Relaxed point defects in BaBe2N2 (I4/mcm)

Each is one defect in a periodic cell, named by the atoms that it adds and removes. Nearby atoms may have rearranged, and its site needn't be the most stable one. Unless it was free, the lattice is the bulk crystal's, which may come from another functional.

One interstitial H atom (Ba12Be24HN24, charge +1), loosely relaxed in r2SCAN:
61
Lattice="-2.8222 -8.4667 -4.2171 2.8222 -8.4667 4.2171 -5.6445 0 8.4343" pbc="T T T"
Ba -2.82 -8.505 -2.098
Be -0.748 -14.874 0.016
N -0.916 -13.197 -0.008
Be -2.076 -12.037 -0.007
Be -3.532 -10.589 0.006
N -1.866 -10.382 -0.005
N -4.695 -9.428 0.004
Be -0.715 -9.231 0.002
Be -4.902 -7.762 -0.004
N -0.919 -7.56 -0.015
N -3.749 -6.607 0.022
Be -2.088 -6.398 -0.005
N -1.878 -4.729 -0.014
Be -0.72 -3.572 -0.013
N -0.94 -1.898 -0.041
Ba -2.825 -14.116 2.111
Ba -2.815 -8.491 2.102
Ba -0.007 -5.652 2.112
Ba -2.791 -2.833 2.094
Ba -0.062 -11.301 2.236
Be -0.72 -13.417 4.241
N -4.707 -13.192 4.222
Be -3.543 -12.037 4.232
N -3.76 -10.368 4.232
N -6.581 -9.43 4.2
N -0.946 -9.419 4.237
Be -4.913 -9.203 4.203
Be 0.722 -9.199 4.213
Be -6.364 -7.768 4.231
Be -0.737 -7.751 4.219
N -4.711 -7.544 4.209
N 0.923 -7.544 4.216
N -1.906 -6.594 4.216
Be -3.567 -6.379 4.201
Be -2.104 -4.934 4.214
N -3.793 -4.71 4.199
N -0.933 -3.786 4.223
Be -4.872 -3.517 4.205
N -1.883 -12.248 4.251
Be -2.109 -10.575 4.254
Ba -5.702 -11.289 6.195
Ba -2.816 -14.142 6.286
Ba -2.808 -8.45 6.275
Ba -2.792 -2.845 6.337
Ba -5.635 -5.674 6.357
Be -4.952 -13.501 8.437
N -3.769 -12.296 8.436
H -4.523 -11.609 8.426
Be -3.431 -10.387 8.444
N -1.858 -10.357 8.431
Be -0.699 -9.193 8.43
Be -4.911 -7.762 8.432
N -0.921 -7.542 8.422
N -3.755 -6.61 8.417
Be -2.091 -6.394 8.422
Be -3.548 -4.95 8.424
N -4.708 -3.782 8.422
Be -4.931 -2.11 8.395
N -4.719 -15.104 8.463
N -4.69 -9.444 8.452
Ba -2.807 -8.442 10.585

One interstitial H atom (Ba12Be24HN24, charge -1), relaxed in r2SCAN:
61
Lattice="-2.8222 -8.4667 -4.2171 2.8222 -8.4667 4.2171 -5.6445 0 8.4343" pbc="T T T"
Ba -2.815 -8.501 -2.133
N -1.865 -4.704 -0.26
N -3.756 -6.603 -0.243
N -0.921 -13.182 -0.055
Be -4.903 -7.751 -0.083
Be -2.097 -6.37 -0.093
Be -0.714 -3.563 -0.094
Be -0.718 -14.846 -0.037
Be -2.086 -12.031 -0.04
Be -3.537 -10.574 -0.004
N -1.875 -10.362 -0.033
N -4.691 -9.42 -0.004
Be -0.72 -9.202 -0.014
N -0.927 -7.538 -0.003
N -0.92 -1.893 -0.039
Ba -2.808 -14.091 2.1
Ba -0.011 -11.289 2.076
Ba -2.819 -8.369 2.101
H -2.77 -5.66 2.108
Ba -0.101 -5.656 2.107
Ba -2.805 -2.939 2.098
Be -0.699 -13.405 4.125
N -1.867 -12.24 4.227
Be -3.527 -12.03 4.24
Be -2.081 -10.571 4.216
N -3.737 -10.36 4.216
N -6.564 -9.42 4.209
N -0.923 -9.421 4.234
Be -4.896 -9.203 4.213
Be 0.735 -9.21 4.201
Be -6.351 -7.752 4.195
N -4.683 -7.542 4.205
N 0.947 -7.541 4.193
N -0.928 -3.777 4.208
N -4.689 -13.182 4.255
Be -0.715 -7.754 4.299
Be -3.518 -6.377 4.309
Be -2.096 -4.944 4.296
Be -4.899 -3.565 4.29
N -1.866 -6.612 4.47
N -3.752 -4.71 4.453
Ba -2.684 -14.137 6.322
Ba -5.633 -11.308 6.315
Ba -2.803 -8.499 6.348
Ba -5.631 -5.679 6.32
Ba -2.786 -2.827 6.335
N -4.694 -15.07 8.395
Be -4.896 -13.406 8.395
N -3.743 -12.242 8.416
Be -3.533 -10.581 8.435
N -4.7 -9.422 8.44
Be -0.703 -9.213 8.446
N -0.917 -7.543 8.441
Be -4.903 -2.113 8.431
N -1.867 -10.364 8.453
Be -4.907 -7.752 8.451
N -3.745 -6.601 8.47
Be -2.071 -6.378 8.452
Be -3.539 -4.939 8.459
N -4.698 -3.777 8.454
Ba -2.802 -8.465 10.537
